Relaxed crystal structures

Sr2In2SnS7 (P21/m), relaxed in r2SCAN+rVV10:
{"group": "P2_1/m", "cell": {"a": 11.592, "b": 3.864, "c": 12.876, "beta": 105.46}, "sites": [["In", "2e", 0.0177, 0.25, 0.1246], ["In", "2e", 0.9679, 0.25, 0.6156], ["Sr", "2e", 0.3439, 0.25, 0.0326], ["Sr", "2e", 0.3135, 0.25, 0.7104], ["Sn", "2e", 0.3882, 0.25, 0.3851], ["S", "2e", 0.0948, 0.25, 0.8109], ["S", "2e", 0.1632, 0.25, 0.3315], ["S", "2e", 0.586, 0.25, 0.7364], ["S", "2e", 0.6069, 0.25, 0.1193], ["S", "2e", 0.6129, 0.25, 0.4685], ["S", "2e", 0.8604, 0.25, 0.9397], ["S", "2e", 0.8842, 0.25, 0.4139]]}

In3SnI5 (P212121), relaxed in r2SCAN+rVV10:
{"group": "P2_12_12_1", "cell": {"a": 8.733, "b": 9.605, "c": 15.989}, "sites": [["In", "4a", 0.05, 0.0976, 0.208], ["In", "4a", 0.0784, 0.1812, 0.5275], ["In", "4a", 0.2118, 0.7028, 0.4443], ["Sn", "4a", 0.0678, 0.5545, 0.7007], ["I", "4a", 0.0816, 0.8431, 0.6296], ["I", "4a", 0.0961, 1.0003, 0.9784], ["I", "4a", 0.1035, 0.4638, 0.1037], ["I", "4a", 0.2337, 0.3399, 0.3481], ["I", "4a", 0.2378, 0.1889, 0.728]]}
